Relaxed structures: Fm-3m Al(100) on Pm-3m SrTiO3(100)

2 cells of Al(100) on 1 of SrTiO3(100), with [010] along [010]; the film is strained by −1.9% and −1.9% in the plane and +2.3% along its normal. The learned potential PET-MAD placed the film on the substrate, for up to three pairs of terminations. DFT then relaxed up to 6 Å on each side of the interface, with the rest of the substrate held and the rest of the film rigid, and the same atoms of each slab alone.

The interface (Al12O15Sr5Ti5), relaxed in r2SCAN+rVV10:
37
Lattice="3.902 0 0 0 3.902 0 0 0 43.2" pbc="T T F"
O 1.948 1.948 6.713
Sr 0.004 0.002 6.922
Ti 1.952 1.952 8.614
O 3.901 1.949 8.66
O 1.95 3.9 8.659
O 1.95 1.949 10.625
Sr 0.002 0.001 10.668
O 1.951 0 12.56
O 0 1.951 12.56
Ti 1.951 1.951 12.56
Sr 0 0 14.511
O 1.951 1.951 14.511
O 1.951 0 16.462
O 0 1.951 16.462
Ti 1.951 1.951 16.462
Sr 0 0 18.413
O 1.951 1.951 18.413
Ti 1.951 1.952 20.345
O 1.952 0.001 20.379
O 0.001 1.952 20.379
Sr 0.001 0.001 22.273
O 1.952 1.952 22.321
Ti 1.952 1.953 24.222
O 1.952 0.003 24.32
O 0.001 1.954 24.319
Al 1.953 0.003 26.255
Al 0.002 1.954 26.255
Al 0.002 0.004 28.355
Al 1.953 1.956 28.488
Al 1.954 0.005 30.57
Al 0.003 1.956 30.57
Al 0.003 0.006 32.64
Al 1.954 1.957 32.64
Al 1.953 0.005 34.687
Al 0.002 1.956 34.687
Al 0.004 0.004 36.744
Al 1.955 1.955 36.744

The strained slab of Fm-3m Al(100) alone (Al12), relaxed in r2SCAN+rVV10:
12
Lattice="3.902 0 0 0 3.902 0 0 0 24" pbc="T T F"
Al 1.961 0.015 6.892
Al 0.01 1.966 6.892
Al 0.01 0.015 8.928
Al 1.961 1.966 8.928
Al 1.96 0.015 10.953
Al 0.009 1.966 10.953
Al 0.009 0.014 13.021
Al 1.96 1.965 13.021
Al 1.959 0.014 15.067
Al 0.008 1.965 15.067
Al 0.01 0.012 17.124
Al 1.961 1.963 17.124

The interface (Al12O15Sr5Ti5), relaxed in r2SCAN+rVV10:
37
Lattice="3.902 0 0 0 3.902 0 0 0 44.8" pbc="T T F"
O 1.989 0.035 7.138
O 0.046 1.979 7.144
Ti 1.89 1.905 7.232
Sr 3.867 3.886 8.972
O 1.97 1.957 9.072
O 1.979 0.001 11.023
Ti 1.908 1.948 11.04
O 0.022 1.952 11.023
Sr 0 0 12.962
O 1.951 1.951 12.962
O 1.951 0 14.913
O 0 1.951 14.913
Ti 1.951 1.951 14.913
Sr 0 0 16.864
O 1.951 1.951 16.864
O 1.951 0 18.815
O 0 1.951 18.815
Ti 1.951 1.951 18.815
Sr 0 3.9 20.705
O 1.951 1.952 20.802
Ti 1.951 1.951 22.694
O 1.951 0.001 22.767
O 0 1.952 22.767
Sr 0 0.001 24.439
O 1.951 1.952 24.853
Al 1.95 1.952 26.662
Al 3.901 0.001 27.599
Al 1.95 0.002 29.453
Al 3.901 1.953 29.453
Al 1.949 1.953 31.487
Al 3.901 0.002 31.552
Al 1.949 0.002 33.564
Al 3.9 1.953 33.564
Al 3.9 0.001 35.611
Al 1.949 1.952 35.611
Al 1.95 0 37.668
Al 3.901 1.951 37.668
